Relaxed structures: Pmc21 AlInN2(100) [wurtzite (11-20)] on P2/c Lu2WO6(100)

2 cells of AlInN2(100) on 1 of Lu2WO6(100), with [001] along [010]; the film is strained by −3.0% and −3.6% in the plane and +2.8% along its normal. The learned potential PET-MAD placed the film on the substrate, for up to three pairs of terminations. DFT then relaxed up to 6 Å on each side of the interface, with the rest of the substrate held and the rest of the film rigid, and the same atoms of each slab alone.

The interface (24 Al, 24 In, 24 Lu, 48 N, 72 O and 12 W atoms), relaxed in r2SCAN+rVV10:
204
Lattice="5.2086 0 0 0 11.1055 0 0 0 56" pbc="T T F"
O 0.632 6.899 7.329
O 4.827 1.663 7.362
Lu 1.063 3.224 7.945
O 3.104 10.812 8.155
O 2.074 5.017 8.379
W 4.008 1.035 8.864
O 2.671 2.423 8.924
W 1.251 6.793 8.919
O 2.709 7.952 9.009
O 5.172 2.927 9.633
O 0.294 8.325 9.66
Lu 1.792 9.831 9.688
O 0.232 0.312 9.766
Lu 3.547 4.454 9.872
O 5.096 5.864 9.908
O 2.907 0.546 10.644
O 2.461 6.074 10.78
Lu 4.005 7.578 11.059
Lu 1.265 1.981 11.195
O 2.772 3.5 11.608
O 2.453 9.113 11.587
O 0.137 3.743 12.24
O 5.092 9.329 12.215
Lu 1.642 5.328 12.599
Lu 3.568 10.828 12.608
O 5.039 1.336 12.659
O 0.17 6.928 12.672
W 3.932 3.013 13.185
W 1.277 8.565 13.185
O 2.504 1.693 13.258
O 2.705 7.246 13.258
O 3.386 4.669 13.833
O 1.823 10.222 13.833
O 0.727 5.125 14.669
O 4.481 10.677 14.669
Lu 0.957 1.065 14.776
Lu 4.252 6.618 14.776
O 4.481 2.559 14.884
O 0.727 8.112 14.884
O 1.823 3.015 15.719
O 3.386 8.568 15.719
O 2.504 0.438 16.294
O 2.705 5.991 16.294
W 1.277 4.671 16.367
W 3.932 10.224 16.367
O 5.023 0.779 16.862
Lu 3.568 2.396 16.92
O 0.185 6.331 16.862
Lu 1.641 7.948 16.92
O 5.043 3.934 17.308
O 0.165 9.486 17.308
O 2.411 4.149 17.947
O 2.797 9.702 17.947
Lu 1.242 0.105 18.377
Lu 3.966 5.658 18.377
O 2.797 1.613 18.808
O 2.411 7.166 18.808
O 0.165 1.829 19.446
O 5.043 7.382 19.446
Lu 1.641 3.367 19.834
Lu 3.568 8.92 19.834
O 0.185 4.984 19.893
O 5.023 10.537 19.893
W 3.932 1.091 20.387
W 1.277 6.644 20.387
O 2.705 5.325 20.461
O 2.504 10.878 20.461
O 3.386 2.748 21.035
O 1.823 8.301 21.035
O 0.727 3.204 21.871
O 4.481 8.757 21.871
Lu 4.252 4.697 21.979
Lu 0.957 10.25 21.979
O 4.481 0.638 22.086
O 0.727 6.191 22.086
O 1.823 1.094 22.922
O 3.386 6.647 22.922
W 1.293 2.735 23.536
O 2.695 4.094 23.487
O 2.506 9.642 23.5
W 3.904 8.309 23.555
O 0.178 4.411 24.052
Lu 1.638 6.022 24.146
O 5.014 9.957 24.091
Lu 3.552 0.421 24.282
O 5.127 1.976 24.557
O 0.077 7.514 24.561
O 2.478 2.225 25.068
O 2.729 7.769 25.08
Lu 3.929 3.769 25.49
Lu 1.168 9.158 25.616
O 2.596 5.366 26.02
O 2.398 10.808 26.09
Lu 1.368 1.444 26.738
O 0.172 5.771 26.738
O 4.575 0.628 26.92
Lu 3.651 7.085 26.931
O 4.616 9.025 26.907
O 0.16 3.249 27.004
O 2.574 3.311 27.421
O 2.223 8.715 27.482
W 1.391 4.789 27.688
W 3.44 10.11 27.925
Lu 4.136 2.139 28.403
O 2.468 6.128 28.534
O 2.49 0.719 28.631
O 4.9 10.439 29.03
O 0.454 4.563 29.198
N 2.966 9.059 29.782
Al 2.081 7.351 29.942
N 0.278 7.489 29.9
N 0.327 1.968 30.095
N 3.098 3.264 30.147
Al 4.795 9.114 30.225
Al 2.089 1.712 30.288
Al 4.851 3.614 30.537
In 4.816 6.532 31.643
In 4.764 0.836 31.736
In 2.249 4.484 31.7
N 2.633 6.599 31.666
In 2.196 9.892 31.673
N 2.612 0.858 31.85
N 0.047 9.882 31.862
N 0.11 4.487 32.029
N 0.288 1.857 33.448
N 2.902 3.434 33.445
Al 2.153 7.288 33.442
N 2.909 8.98 33.442
Al 2.142 1.737 33.486
Al 4.754 3.555 33.543
N 0.305 7.406 33.457
Al 4.763 9.089 33.506
N 2.62 0.947 35.161
In 4.766 0.861 35.161
N 0.013 4.343 35.16
In 2.16 4.43 35.161
In 4.766 6.413 35.161
N 2.62 6.5 35.161
N 0.013 9.895 35.16
In 2.16 9.983 35.161
Al 2.156 1.735 36.851
N 0.308 1.858 36.851
N 2.908 3.433 36.852
Al 4.757 3.554 36.851
Al 2.156 7.288 36.851
N 0.308 7.411 36.851
N 2.908 8.986 36.852
Al 4.757 9.107 36.851
N 2.62 0.947 38.542
In 4.766 0.861 38.542
N 0.013 4.343 38.541
In 2.16 4.43 38.542
In 4.766 6.413 38.542
N 2.62 6.5 38.542
N 0.013 9.895 38.541
In 2.16 9.983 38.542
Al 2.156 1.735 40.232
N 0.308 1.858 40.232
N 2.908 3.433 40.233
Al 4.757 3.554 40.232
Al 2.156 7.288 40.232
N 0.308 7.411 40.232
N 2.908 8.986 40.233
Al 4.757 9.107 40.232
N 2.62 0.947 41.923
In 4.766 0.861 41.923
N 0.013 4.343 41.922
In 2.16 4.43 41.923
In 4.766 6.413 41.923
N 2.62 6.5 41.923
N 0.013 9.895 41.922
In 2.16 9.983 41.923
Al 2.156 1.735 43.613
N 0.308 1.858 43.614
N 2.908 3.433 43.614
Al 4.757 3.554 43.613
Al 2.156 7.288 43.613
N 0.308 7.411 43.614
N 2.908 8.986 43.614
Al 4.757 9.107 43.613
In 4.78 0.862 45.304
N 2.631 0.956 45.293
N 0.024 4.336 45.292
In 2.174 4.429 45.304
In 4.78 6.415 45.304
N 2.631 6.508 45.293
N 0.024 9.888 45.292
In 2.174 9.981 45.304
Al 2.176 1.727 46.993
N 0.326 1.873 47.01
N 2.93 3.419 47.01
Al 4.78 3.565 46.993
Al 2.176 7.28 46.993
N 0.326 7.426 47.01
N 2.93 8.971 47.01
Al 4.78 9.117 46.993
In 4.722 0.812 48.627
N 2.655 0.947 48.637
N 0.05 4.346 48.637
In 2.118 4.479 48.628
In 4.722 6.365 48.627
N 2.655 6.5 48.637
N 0.05 9.899 48.637
In 2.118 10.032 48.628

The strained slab of Pmc21 AlInN2(100) [wurtzite (11-20)] alone (24 Al, 24 In and 48 N atoms), relaxed in r2SCAN+rVV10:
96
Lattice="5.2086 0 0 0 11.1055 0 0 0 32" pbc="T T F"
N 0.331 1.815 6.672
N 2.936 3.471 6.672
N 0.331 7.368 6.672
N 2.936 9.024 6.672
Al 2.072 1.941 7.003
Al 4.676 3.346 7.002
Al 2.072 7.494 7.003
Al 4.676 8.899 7.002
In 4.788 0.827 8.379
In 2.183 4.46 8.379
In 4.788 6.379 8.379
In 2.183 10.013 8.379
N 2.64 0.971 8.496
N 0.035 4.316 8.496
N 2.64 6.524 8.496
N 0.035 9.869 8.496
N 0.284 1.839 10.126
N 2.887 3.448 10.126
N 0.284 7.392 10.126
N 2.888 9.001 10.126
Al 2.138 1.754 10.169
Al 4.741 3.533 10.169
Al 2.138 7.307 10.169
Al 4.742 9.086 10.169
N 2.608 0.946 11.834
In 4.753 0.86 11.834
N 0.001 4.341 11.832
In 2.148 4.429 11.833
In 4.753 6.412 11.834
N 2.608 6.498 11.834
N 0.001 9.894 11.832
In 2.148 9.982 11.833
Al 2.143 1.734 13.523
N 0.295 1.857 13.524
N 2.896 3.432 13.524
Al 4.745 3.553 13.523
Al 2.143 7.287 13.523
N 0.295 7.41 13.524
N 2.896 8.984 13.524
Al 4.745 9.105 13.523
N 2.608 0.946 15.215
In 4.753 0.86 15.215
N 0.001 4.341 15.213
In 2.148 4.429 15.215
In 4.753 6.412 15.215
N 2.608 6.498 15.215
N 0.001 9.894 15.213
In 2.148 9.982 15.215
Al 2.143 1.734 16.904
N 0.295 1.857 16.905
N 2.896 3.432 16.905
Al 4.745 3.553 16.905
Al 2.143 7.287 16.904
N 0.295 7.41 16.905
N 2.896 8.984 16.905
Al 4.745 9.105 16.905
N 2.608 0.946 18.596
In 4.753 0.86 18.596
N 0.001 4.341 18.595
In 2.148 4.429 18.596
In 4.753 6.412 18.596
N 2.608 6.498 18.596
N 0.001 9.894 18.595
In 2.148 9.982 18.596
Al 2.143 1.734 20.286
N 0.295 1.857 20.286
N 2.896 3.432 20.287
Al 4.745 3.553 20.286
Al 2.143 7.287 20.286
N 0.295 7.41 20.286
N 2.896 8.984 20.287
Al 4.745 9.105 20.286
In 4.768 0.861 21.977
N 2.619 0.954 21.965
N 0.011 4.334 21.964
In 2.162 4.428 21.977
In 4.768 6.414 21.977
N 2.619 6.507 21.965
N 0.011 9.887 21.964
In 2.162 9.98 21.977
Al 2.164 1.726 23.666
N 0.314 1.872 23.682
N 2.918 3.417 23.683
Al 4.768 3.564 23.666
Al 2.164 7.279 23.666
N 0.314 7.425 23.682
N 2.918 8.97 23.683
Al 4.768 9.116 23.666
In 4.71 0.811 25.3
N 2.643 0.946 25.31
N 0.037 4.345 25.309
In 2.106 4.478 25.301
In 4.71 6.364 25.3
N 2.643 6.498 25.31
N 0.037 9.898 25.309
In 2.106 10.031 25.301

The interface (24 Al, 24 In, 24 Lu, 48 N, 72 O and 12 W atoms), relaxed in r2SCAN+rVV10:
204
Lattice="5.2086 0 0 0 11.1055 0 0 0 56" pbc="T T F"
O 4.794 1.45 7.192
O 4.37 4.449 7.437
Lu 0.748 3.287 7.555
O 1.747 5.357 8.019
O 2.905 10.811 8.014
W 3.883 1.038 8.675
O 2.578 2.432 8.748
O 2.698 7.945 8.965
W 1.388 6.66 9.193
Lu 3.655 4.357 9.345
O 0.241 8.171 9.251
O 5.128 2.796 9.455
Lu 1.645 9.888 9.527
O 0.024 0.209 9.662
O 5.152 5.829 10.081
O 2.737 0.485 10.51
O 2.481 6.039 10.579
Lu 4.029 7.631 10.918
Lu 1.265 2.019 10.963
O 2.819 3.528 11.398
O 2.414 9.063 11.39
O 5.097 9.324 11.96
O 0.186 3.718 12.109
Lu 3.556 10.86 12.387
O 5.027 1.335 12.46
Lu 1.634 5.259 12.462
O 0.186 6.939 12.501
W 3.932 3.013 12.99
W 1.277 8.565 12.99
O 2.504 1.693 13.063
O 2.705 7.246 13.063
O 3.386 4.669 13.638
O 1.823 10.222 13.638
O 0.727 5.125 14.473
O 4.481 10.677 14.473
Lu 0.957 1.065 14.581
Lu 4.252 6.618 14.581
O 4.481 2.559 14.688
O 0.727 8.112 14.688
O 1.823 3.015 15.524
O 3.386 8.568 15.524
O 2.504 0.438 16.099
O 2.705 5.991 16.099
W 1.277 4.671 16.172
W 3.932 10.224 16.172
O 5.023 0.779 16.667
Lu 3.568 2.396 16.725
O 0.185 6.331 16.667
Lu 1.641 7.948 16.725
O 5.043 3.934 17.113
O 0.165 9.486 17.113
O 2.411 4.149 17.752
O 2.797 9.702 17.752
Lu 1.242 0.105 18.182
Lu 3.966 5.658 18.182
O 2.797 1.613 18.613
O 2.411 7.166 18.613
O 0.165 1.829 19.251
O 5.043 7.382 19.251
Lu 1.641 3.367 19.639
Lu 3.568 8.92 19.639
O 0.185 4.984 19.698
O 5.023 10.537 19.698
W 3.932 1.091 20.192
W 1.277 6.644 20.192
O 2.705 5.325 20.265
O 2.504 10.878 20.265
O 3.386 2.748 20.84
O 1.823 8.301 20.84
O 0.727 3.204 21.676
O 4.481 8.757 21.676
Lu 4.252 4.697 21.784
Lu 0.957 10.25 21.784
O 4.481 0.638 21.891
O 0.727 6.191 21.891
O 1.823 1.094 22.727
O 3.386 6.647 22.727
O 2.69 4.107 23.341
O 2.468 9.563 23.259
W 1.275 2.769 23.385
W 3.904 8.29 23.36
Lu 3.598 0.535 23.83
O 0.17 4.431 23.896
O 4.985 9.95 23.864
Lu 1.655 6.012 24.014
O 5.059 2.038 24.305
O 0.161 7.539 24.293
O 2.453 2.235 24.954
O 2.823 7.764 25.002
Lu 1.145 9.154 25.367
Lu 3.92 3.87 25.457
O 2.706 10.728 25.557
O 2.304 5.315 25.999
O 0.117 10.991 26.32
Lu 1.52 1.435 26.767
O 0.087 2.973 26.842
O 4.961 5.44 26.758
O 4.848 8.603 26.883
W 3.735 10.121 26.941
Lu 3.406 6.924 27.068
O 2.408 8.947 27.365
O 2.543 3.405 27.537
W 1.125 4.612 27.836
O 3.268 0.425 27.96
O 1.605 6.455 28.228
Lu 4.213 2.219 28.657
O 1.063 1.673 28.827
O 4.835 4.183 29.022
N 1.896 4.789 29.908
N 4.412 6.685 29.927
Al 1.05 6.539 30.064
Al 3.743 5.004 30.202
N 1.75 10.322 30.229
Al 0.979 0.858 30.379
N 4.329 0.926 30.41
Al 3.449 10.503 30.68
In 1.084 3.92 31.717
N 1.515 7.24 31.797
In 3.672 7.435 31.761
N 4.127 4.127 31.865
In 1.015 9.331 31.886
N 1.486 1.839 31.959
In 3.62 2.054 32.013
N 4.101 9.483 32.05
N 1.767 4.852 33.531
N 4.363 0.908 33.61
Al 1.004 1.022 33.607
Al 3.628 4.817 33.591
N 4.376 6.505 33.555
Al 1.024 6.551 33.553
N 1.75 10.428 33.578
Al 3.598 10.324 33.656
N 1.479 1.821 35.278
In 3.626 1.909 35.279
In 1.023 3.892 35.279
N 4.087 3.978 35.279
N 1.479 7.374 35.278
In 3.626 7.461 35.279
In 1.023 9.445 35.279
N 4.087 9.531 35.279
N 4.375 0.911 36.969
Al 1.015 1.032 36.969
Al 3.622 4.766 36.969
N 1.774 4.889 36.969
N 4.375 6.464 36.969
Al 1.015 6.585 36.969
Al 3.622 10.319 36.969
N 1.774 10.442 36.969
N 1.479 1.821 38.659
In 3.626 1.909 38.66
In 1.023 3.892 38.66
N 4.087 3.978 38.66
N 1.479 7.374 38.659
In 3.626 7.461 38.66
In 1.023 9.445 38.66
N 4.087 9.531 38.66
Al 1.015 1.032 40.35
Al 3.622 4.766 40.35
Al 1.015 6.585 40.35
Al 3.622 10.319 40.35
N 4.375 0.911 40.351
N 1.774 4.889 40.35
N 4.375 6.464 40.351
N 1.774 10.442 40.35
N 1.479 1.821 42.04
In 3.626 1.909 42.041
In 1.023 3.892 42.041
N 4.087 3.978 42.041
N 1.479 7.374 42.04
In 3.626 7.461 42.041
In 1.023 9.445 42.041
N 4.087 9.531 42.041
N 4.375 0.911 43.732
Al 1.015 1.032 43.731
Al 3.622 4.766 43.731
N 1.774 4.889 43.731
N 4.375 6.464 43.732
Al 1.015 6.585 43.731
Al 3.622 10.319 43.731
N 1.774 10.442 43.731
N 1.49 1.814 45.41
In 3.64 1.907 45.422
In 1.038 3.894 45.422
N 4.097 3.987 45.411
N 1.49 7.367 45.41
In 3.64 7.46 45.422
In 1.038 9.446 45.422
N 4.097 9.54 45.411
N 4.396 0.897 47.128
Al 1.037 1.043 47.111
Al 3.642 4.758 47.111
N 1.793 4.904 47.128
N 4.396 6.45 47.128
Al 1.037 6.596 47.111
Al 3.642 10.311 47.111
N 1.793 10.457 47.128
In 3.584 1.958 48.746
In 0.98 3.844 48.745
In 3.584 7.511 48.746
In 0.98 9.396 48.745
N 1.516 1.825 48.755
N 4.121 3.978 48.755
N 1.516 7.377 48.755
N 4.121 9.531 48.755

The interface (24 Al, 24 In, 24 Lu, 48 N, 72 O and 12 W atoms), relaxed in r2SCAN+rVV10:
204
Lattice="5.2086 0 0 0 11.1055 0 0 0 56" pbc="T T F"
O 4.827 1.663 6.809
O 0.632 6.899 6.776
Lu 1.063 3.224 7.391
O 3.104 10.812 7.602
O 2.074 5.017 7.825
W 4.008 1.035 8.31
O 2.671 2.423 8.37
W 1.251 6.793 8.365
O 2.709 7.952 8.455
O 5.172 2.927 9.079
O 0.294 8.325 9.107
Lu 1.792 9.831 9.135
O 0.232 0.312 9.212
Lu 3.547 4.454 9.318
O 5.096 5.864 9.354
O 2.907 0.546 10.09
O 2.461 6.074 10.226
Lu 4.005 7.578 10.506
Lu 1.265 1.981 10.642
O 2.453 9.113 11.033
O 2.772 3.5 11.054
O 0.137 3.743 11.686
O 5.092 9.329 11.661
Lu 1.642 5.328 12.045
O 5.039 1.336 12.106
O 0.17 6.928 12.118
Lu 3.568 10.828 12.055
W 3.932 3.013 12.631
W 1.277 8.565 12.631
O 2.504 1.693 12.704
O 2.705 7.246 12.704
O 3.386 4.669 13.279
O 1.823 10.222 13.279
O 0.727 5.125 14.115
O 4.481 10.677 14.115
Lu 0.957 1.065 14.222
Lu 4.252 6.618 14.222
O 4.481 2.559 14.33
O 0.727 8.112 14.33
O 1.823 3.015 15.165
O 3.386 8.568 15.165
O 2.504 0.438 15.74
O 2.705 5.991 15.74
W 1.277 4.671 15.814
W 3.932 10.224 15.814
O 5.023 0.779 16.308
O 0.185 6.331 16.308
Lu 3.568 2.396 16.367
Lu 1.641 7.948 16.367
O 5.043 3.934 16.755
O 0.165 9.486 16.755
O 2.411 4.149 17.393
O 2.797 9.702 17.393
Lu 1.242 0.105 17.824
Lu 3.966 5.658 17.824
O 2.797 1.613 18.254
O 2.411 7.166 18.254
O 0.165 1.829 18.892
O 5.043 7.382 18.892
Lu 1.641 3.367 19.28
O 0.185 4.984 19.339
Lu 3.568 8.92 19.28
O 5.023 10.537 19.339
W 3.932 1.091 19.834
W 1.277 6.644 19.834
O 2.705 5.325 19.907
O 2.504 10.878 19.907
O 3.386 2.748 20.482
O 1.823 8.301 20.482
O 0.727 3.204 21.317
O 4.481 8.757 21.317
Lu 4.252 4.697 21.425
Lu 0.957 10.25 21.425
O 4.481 0.638 21.532
O 0.727 6.191 21.532
O 1.823 1.094 22.368
O 3.386 6.647 22.368
O 2.696 4.087 22.948
O 2.508 9.613 22.938
W 1.286 2.747 22.996
W 3.92 8.301 23
O 0.16 4.421 23.495
O 5.033 9.963 23.48
Lu 3.591 0.451 23.602
Lu 1.63 6.023 23.591
O 0.14 7.557 23.929
O 5.085 2.024 23.976
O 2.45 2.274 24.601
O 2.728 7.726 24.586
Lu 3.968 3.796 24.992
Lu 1.18 9.287 25.065
O 2.693 10.818 25.387
O 2.29 5.177 25.555
O 0.05 11.043 26.057
O 4.952 5.5 26.168
Lu 1.554 1.408 26.294
O 4.815 8.597 26.359
Lu 3.387 7.027 26.461
O 5.154 2.896 26.623
W 3.861 10.155 27.026
O 2.445 8.945 27.079
W 1.085 4.79 27.26
O 2.309 3.364 27.464
O 3.1 0.795 27.669
O 1.918 6.219 27.927
Lu 4.036 2.575 28.433
O 4.62 10.021 28.614
O 5.156 4.489 28.674
N 4.642 1.755 30.439
In 1.652 7.143 30.484
In 4.179 10.688 30.536
In 1.532 1.529 30.643
N 2.222 5.113 30.647
In 4.294 5.309 30.581
N 4.781 7.324 30.577
N 2.102 10.679 30.669
Al 4.233 2.511 32.206
N 2.388 2.615 32.203
N 5.034 4.165 32.198
Al 1.675 4.334 32.236
Al 4.269 8.052 32.222
N 2.412 8.181 32.183
N 4.994 9.761 32.225
Al 1.632 9.863 32.26
In 1.64 1.613 33.923
N 4.695 1.716 33.898
In 4.267 5.173 33.904
In 1.664 7.169 33.891
N 4.716 7.264 33.93
In 4.234 10.728 33.925
N 2.114 5.079 33.95
N 2.091 10.637 33.959
Al 4.234 2.478 35.613
N 2.386 2.602 35.613
N 4.987 4.176 35.614
Al 1.627 4.297 35.613
Al 4.234 8.031 35.613
N 2.386 8.154 35.613
N 4.987 9.729 35.614
Al 1.627 9.85 35.613
In 1.635 1.604 37.304
N 4.699 1.69 37.304
N 2.091 5.086 37.303
In 4.238 5.173 37.304
In 1.635 7.157 37.304
N 4.699 7.243 37.304
N 2.091 10.639 37.303
In 4.238 10.726 37.304
Al 4.234 2.478 38.994
N 2.386 2.602 38.995
N 4.987 4.176 38.995
Al 1.627 4.297 38.994
Al 4.234 8.031 38.994
N 2.386 8.154 38.995
N 4.987 9.729 38.995
Al 1.627 9.85 38.994
In 1.635 1.604 40.685
N 4.699 1.69 40.686
N 2.091 5.086 40.684
In 4.238 5.173 40.685
In 1.635 7.157 40.685
N 4.699 7.243 40.686
N 2.091 10.639 40.684
In 4.238 10.726 40.685
Al 4.234 2.478 42.375
N 2.386 2.602 42.376
N 4.987 4.176 42.376
Al 1.627 4.297 42.375
Al 4.234 8.031 42.375
N 2.386 8.154 42.376
N 4.987 9.729 42.376
Al 1.627 9.85 42.375
In 1.635 1.604 44.067
N 4.699 1.69 44.067
N 2.091 5.086 44.065
In 4.238 5.173 44.067
In 1.635 7.157 44.067
N 4.699 7.243 44.067
N 2.091 10.639 44.065
In 4.238 10.726 44.067
Al 4.226 2.497 45.725
Al 1.62 4.28 45.724
Al 4.226 8.049 45.725
Al 1.62 9.833 45.724
N 2.372 2.584 45.773
N 4.974 4.193 45.773
N 2.372 8.137 45.773
N 4.974 9.746 45.773
N 4.733 1.708 47.398
N 2.127 5.071 47.396
N 4.733 7.261 47.398
N 2.127 10.624 47.396
In 1.669 1.571 47.517
In 4.274 5.209 47.515
In 1.669 7.123 47.517
In 4.274 10.761 47.515
Al 4.169 2.689 48.876
Al 1.563 4.092 48.875
Al 4.169 8.242 48.876
Al 1.563 9.644 48.875
N 2.431 2.565 49.209
N 5.035 4.215 49.209
N 2.431 8.118 49.209
N 5.035 9.768 49.209

The strained slab of Pmc21 AlInN2(100) [wurtzite (11-20)] alone (24 Al, 24 In and 48 N atoms), relaxed in r2SCAN+rVV10:
96
Lattice="5.2086 0 0 0 11.1055 0 0 0 32" pbc="T T F"
In 1.603 1.561 6.679
N 4.736 1.671 6.69
N 2.131 5.09 6.689
In 4.207 5.199 6.678
In 1.603 7.114 6.679
N 4.736 7.223 6.689
N 2.131 10.643 6.689
In 4.207 10.752 6.678
Al 4.258 2.459 8.328
N 2.41 2.613 8.309
N 5.014 4.149 8.309
Al 1.653 4.302 8.328
Al 4.258 8.012 8.328
N 2.41 8.165 8.309
N 5.014 9.702 8.308
Al 1.653 9.855 8.328
In 1.65 1.605 10.013
N 4.708 1.692 10.038
N 2.103 5.071 10.038
In 4.253 5.157 10.012
In 1.65 7.159 10.013
N 4.708 7.245 10.038
N 2.103 10.623 10.037
In 4.253 10.709 10.012
Al 4.237 2.472 11.714
N 2.389 2.595 11.714
N 4.99 4.17 11.714
Al 1.63 4.291 11.714
Al 4.237 8.025 11.714
N 2.389 8.148 11.714
N 4.99 9.722 11.714
Al 1.63 9.843 11.714
In 1.638 1.598 13.405
N 4.702 1.684 13.405
N 2.094 5.08 13.404
In 4.241 5.167 13.405
In 1.638 7.15 13.405
N 4.702 7.237 13.405
N 2.094 10.632 13.404
In 4.241 10.72 13.405
Al 4.237 2.472 15.095
N 2.389 2.595 15.095
N 4.99 4.17 15.096
Al 1.63 4.291 15.095
Al 4.237 8.025 15.095
N 2.389 8.148 15.095
N 4.99 9.722 15.096
Al 1.63 9.843 15.095
In 1.638 1.598 16.786
N 4.702 1.684 16.786
N 2.094 5.08 16.785
In 4.241 5.167 16.786
In 1.638 7.15 16.786
N 4.702 7.237 16.786
N 2.094 10.632 16.785
In 4.241 10.72 16.786
Al 4.237 2.472 18.476
N 2.389 2.595 18.477
N 4.99 4.17 18.477
Al 1.63 4.291 18.476
Al 4.237 8.025 18.476
N 2.389 8.148 18.477
N 4.99 9.722 18.477
Al 1.63 9.843 18.476
In 1.638 1.598 20.167
N 4.702 1.684 20.168
N 2.094 5.08 20.166
In 4.241 5.167 20.167
In 1.638 7.15 20.167
N 4.702 7.237 20.168
N 2.094 10.632 20.166
In 4.241 10.72 20.167
Al 4.229 2.49 21.826
Al 1.623 4.274 21.825
Al 4.229 8.043 21.826
Al 1.623 9.826 21.825
N 2.375 2.578 21.873
N 4.978 4.187 21.873
N 2.375 8.131 21.873
N 4.978 9.74 21.873
N 4.736 1.702 23.499
N 2.13 5.065 23.497
N 4.736 7.254 23.499
N 2.13 10.618 23.497
In 1.672 1.564 23.617
In 4.277 5.202 23.616
In 1.672 7.117 23.617
In 4.277 10.755 23.616
Al 4.172 2.683 24.977
Al 1.567 4.085 24.976
Al 4.172 8.236 24.977
Al 1.567 9.638 24.976
N 2.434 2.559 25.31
N 5.038 4.209 25.31
N 2.434 8.112 25.31
N 5.038 9.762 25.31
